Relaxed structures from a DFT study of interstitial F in amorphous In-Ga-Zn oxide (In:Ga:Zn = 2:1:3)

They can include metastable forms and reference structures, such as a clean host or a free molecule. Learned potentials proposed many of the starting structures, and made any amorphous part.

A periodic cell (FGa12In24O90Zn36, charge -1), relaxed in r2SCAN:
163
Lattice="12.6884 0 0 0 12.6884 0 0 0 12.6884" pbc="T T T"
O 4.371 5.496 0.076
Ga 6.193 5.947 0.136
Zn 8.891 10.315 0.161
O 1.437 1.814 0.299
O 12.228 12.247 0.539
In 6.064 2.345 0.584
Ga 1.203 3.618 0.598
O 7.001 0.299 0.679
O 2.244 9.425 0.718
O 4.159 12.012 0.691
O 12.069 3.857 0.752
O 12.188 9.67 0.881
Zn 8.339 4.178 0.973
Zn 11.039 5.5 0.996
O 5.615 7.83 0.987
O 8.789 8.442 1.037
In 0.65 7.985 1.392
Zn 3.891 8.429 1.461
In 8.846 0.96 1.555
In 5.981 11.309 1.645
O 9.538 11.577 1.55
O 4.39 2.491 1.744
Ga 3.478 5.491 1.678
O 7.176 5.792 1.738
O 10.894 1.504 1.783
Ga 11.323 11.086 1.814
Zn 2.89 10.935 1.893
In 0.438 0.85 1.968
O 2.2 4.238 2.007
Zn 3.798 0.751 2.054
O 7.47 2.623 2.134
O 11.68 6.878 2.129
O 2.586 7.077 2.056
Zn 7.126 8.45 2.076
O 9.761 4.468 2.205
Zn 10.2 8.21 2.312
O 4.376 9.906 2.645
O 2.229 12.574 2.79
O 7.209 10.219 2.938
In 11.111 3.148 3.019
O 4.607 5.233 3.167
O 10.678 9.888 3.231
O 5.346 0.018 3.254
O 12.25 11.998 3.303
O 0.354 2.445 3.383
Ga 6.327 5.876 3.353
Zn 6.662 1.494 3.481
Zn 4.263 3.307 3.484
O 0.614 8.319 3.64
O 8.317 0.461 3.671
Zn 1.418 4.04 3.768
Zn 9.199 5.338 3.793
In 8.92 11.088 3.787
O 9.713 7.231 4.015
O 6.536 7.665 3.968
Zn 2.256 7.248 4.069
Zn 5.049 8.975 4.242
In 11.862 6.789 4.385
In 12.566 10.129 4.375
O 11.031 4.783 4.485
O 1.11 5.746 4.542
O 7.478 5.182 4.636
O 5.631 2.559 4.728
Zn 11.645 0.538 4.792
Zn 2.155 12.44 4.806
O 2.744 2.982 4.855
O 10.578 2.215 4.986
O 1.759 10.598 5.131
O 3.709 7.718 5.225
In 5.331 12.075 5.23
In 8.223 7.884 5.298
O 10.132 12.154 5.422
Zn 8.92 1.067 5.485
O 8.447 9.915 5.575
Zn 6.906 3.728 5.713
O 4.839 10.177 5.73
O 0.637 0.678 5.854
O 3.638 0.357 5.999
Ga 11.144 3.703 5.973
O 11.452 9.366 5.958
Ga 1.39 2.357 6.056
In 4.29 2.488 6.358
Zn 0.909 5.655 6.536
O 11.933 6.622 6.514
In 2.946 9.606 6.518
O 6.973 12.386 6.472
O 7.981 2.369 6.644
O 0.199 3.64 6.565
Zn 10.116 10.586 6.568
O 5.254 4.377 6.792
In 4.275 6.522 6.865
O 8.686 7.145 7.131
O 1.372 8.237 7.242
Zn 7.456 10.649 7.159
O 2.569 5.474 7.409
O 2.529 2.324 7.532
O 10.356 4.335 7.492
Ga 12.415 9.011 7.471
Zn 12.543 12.681 7.635
Zn 6.902 1.064 7.878
O 6.521 9.255 8.008
O 0.138 10.77 7.95
O 11.096 1.205 8.097
Zn 8.748 3.481 8.066
In 10.538 6.485 8.059
O 3.792 8.269 8.082
O 5.061 1.564 8.159
In 3.219 0.361 8.307
O 3.137 10.935 8.329
O 9.282 11.065 8.255
O 5.756 6.405 8.399
Ga 5.647 4.608 8.633
Zn 2.347 4.006 8.658
Zn 9.611 0.259 8.776
In 7.445 7.518 8.806
Ga 2.19 7.756 8.865
O 11.447 8.268 8.853
O 1.192 0.174 9.088
O 7.141 3.753 9.116
In 4.89 9.902 9.123
In 11.677 2.954 9.202
O 7.965 0.867 9.514
Ga 1.165 10.989 9.546
O 0.971 3.18 9.716
O 4.185 4.112 9.698
O 9.136 6.585 9.723
O 11.826 5.271 9.847
O 9.708 3.309 9.87
Zn 4.79 2.253 10.038
O 2.097 6.312 9.972
O 1.439 9.055 10.016
Zn 9.475 10.239 9.959
O 5.399 11.662 10.208
F 7.762 9.13 10.258
O 3.317 1.093 10.439
Zn 10.034 5.046 10.635
O 12.25 10.882 10.722
In 7.907 2.743 10.826
In 12.038 8.757 10.835
In 1.282 1.432 10.862
Ga 0.565 5.758 10.918
O 4.436 8.865 10.877
O 11.806 1.487 11.042
Zn 3.414 5.271 11.107
O 2.156 11.326 11.243
O 6.102 1.665 11.291
O 9.25 11.75 11.292
In 7.111 12.297 11.251
O 10.069 9.097 11.403
O 6.864 7.006 11.456
Zn 2.777 9.419 11.504
Zn 3.948 12.194 11.452
Zn 11.123 12.368 11.463
In 8.874 7.44 11.799
Zn 6.022 8.796 11.934
O 1.705 4.733 11.951
O 0.061 7.187 12.039
O 6.857 4.138 12.307
O 9.631 5.595 12.394
O 9.081 2.34 12.539
O 6.902 10.428 12.54
Zn 0.695 10.88 12.486
Zn 11.025 2.388 12.599

A periodic cell (FGa12In24O90Zn36, charge -1), relaxed in HSE06:
163
Lattice="12.6884 0 0 0 12.6884 0 0 0 12.6884" pbc="T T T"
O 4.38 5.496 0.078
Ga 6.2 5.946 0.133
Zn 8.881 10.317 0.178
O 1.444 1.81 0.315
In 6.075 2.347 0.577
Ga 1.213 3.613 0.607
O 12.25 12.241 0.57
O 7.004 0.294 0.68
O 2.228 9.423 0.719
O 4.176 11.991 0.705
O 12.085 3.855 0.771
O 12.173 9.667 0.933
Zn 8.338 4.173 0.97
Zn 11.029 5.494 0.977
O 5.612 7.826 0.975
O 8.805 8.437 1.016
In 0.647 7.987 1.389
Zn 3.888 8.418 1.458
O 9.554 11.591 1.546
In 8.841 0.964 1.551
In 5.995 11.304 1.647
Ga 3.483 5.492 1.672
O 7.178 5.796 1.73
O 10.881 1.5 1.801
O 4.428 2.459 1.761
Ga 11.328 11.1 1.843
Zn 2.913 10.922 1.906
In 0.454 0.842 1.983
O 2.228 4.22 2.007
O 2.58 7.069 2.046
Zn 7.132 8.447 2.049
Zn 3.819 0.725 2.069
O 7.472 2.609 2.12
O 11.686 6.877 2.108
O 9.766 4.459 2.189
Zn 10.223 8.236 2.295
O 4.386 9.879 2.644
O 2.234 12.563 2.797
O 7.244 10.219 2.903
In 11.112 3.147 3.016
O 4.618 5.237 3.151
Ga 6.335 5.875 3.345
O 10.663 9.909 3.254
O 12.264 11.994 3.324
O 5.356 12.671 3.273
O 0.347 2.438 3.369
Zn 6.642 1.485 3.464
Zn 4.263 3.317 3.482
O 0.605 8.318 3.634
O 8.313 0.47 3.661
Zn 1.424 4.028 3.76
Zn 9.203 5.344 3.777
In 8.915 11.115 3.78
O 9.72 7.237 3.994
O 6.547 7.664 3.955
Zn 2.253 7.241 4.064
Zn 5.034 8.946 4.25
In 11.873 6.771 4.346
O 11.045 4.785 4.449
In 12.563 10.116 4.38
O 1.111 5.739 4.527
O 7.478 5.154 4.606
O 5.613 2.545 4.728
Zn 11.644 0.556 4.795
Zn 2.131 12.429 4.821
O 2.73 2.978 4.866
O 10.582 2.244 4.987
O 3.707 7.688 5.236
In 8.238 7.938 5.237
O 1.738 10.587 5.163
In 5.306 12.065 5.248
O 10.123 12.186 5.417
Zn 8.928 1.106 5.459
O 8.439 9.951 5.556
Zn 6.881 3.724 5.704
O 4.81 10.169 5.711
O 0.626 0.691 5.872
O 3.625 0.355 6
Ga 11.129 3.745 5.97
O 11.462 9.412 5.98
Ga 1.376 2.369 6.068
In 4.276 2.471 6.352
Zn 0.894 5.65 6.519
O 11.927 6.644 6.463
In 2.949 9.609 6.535
O 6.92 12.376 6.491
O 7.969 2.366 6.638
O 0.182 3.655 6.551
Zn 10.105 10.619 6.554
O 5.227 4.357 6.796
In 4.246 6.516 6.886
O 8.655 7.245 7.084
Zn 7.457 10.653 7.163
O 1.377 8.258 7.252
O 10.241 4.453 7.384
O 2.541 5.488 7.438
O 2.523 2.317 7.53
Ga 12.428 9.036 7.477
Zn 12.561 0.012 7.663
Zn 6.892 1.071 7.877
In 10.478 6.54 7.95
O 6.5 9.279 8.025
O 0.123 10.783 7.997
Zn 8.75 3.485 8.053
O 3.787 8.265 8.093
O 11.113 1.213 8.163
O 5.042 1.56 8.155
In 3.218 0.362 8.318
O 3.173 10.948 8.315
O 9.278 11.068 8.255
O 5.771 6.39 8.359
Ga 5.648 4.597 8.623
Zn 2.351 3.988 8.665
Zn 9.604 0.256 8.786
In 7.427 7.538 8.767
O 11.474 8.228 8.829
Ga 2.185 7.756 8.87
O 1.21 0.165 9.12
O 7.136 3.743 9.117
In 4.884 9.918 9.134
In 11.702 2.892 9.342
O 7.961 0.873 9.518
Ga 1.142 10.992 9.586
O 1.007 3.122 9.742
O 4.194 4.111 9.699
O 9.126 6.609 9.657
O 9.712 3.319 9.839
O 11.867 5.185 9.893
Zn 4.801 2.244 10.039
O 2.1 6.331 9.998
O 1.432 9.059 10.014
Zn 9.451 10.243 9.966
F 7.755 9.12 10.246
O 5.421 11.656 10.232
O 3.336 1.076 10.449
Zn 10.038 5.088 10.565
In 7.919 2.746 10.818
In 12.029 8.734 10.801
O 12.247 10.855 10.761
In 1.32 1.403 10.899
Ga 0.576 5.756 10.939
O 4.434 8.892 10.88
O 11.831 1.468 11.093
Zn 3.418 5.267 11.109
O 6.12 1.674 11.297
O 2.15 11.322 11.261
O 9.248 11.748 11.293
In 7.116 12.305 11.263
O 10.075 9.07 11.372
O 6.876 7.003 11.461
Zn 2.762 9.408 11.501
Zn 3.959 12.172 11.461
Zn 11.129 12.345 11.508
In 8.874 7.437 11.78
Zn 6.025 8.792 11.929
O 1.715 4.735 11.971
O 0.071 7.205 12.029
O 6.863 4.134 12.307
O 9.649 5.607 12.347
O 9.086 2.328 12.523
O 6.903 10.43 12.544
Zn 0.687 10.847 12.514
Zn 11.029 2.386 12.638
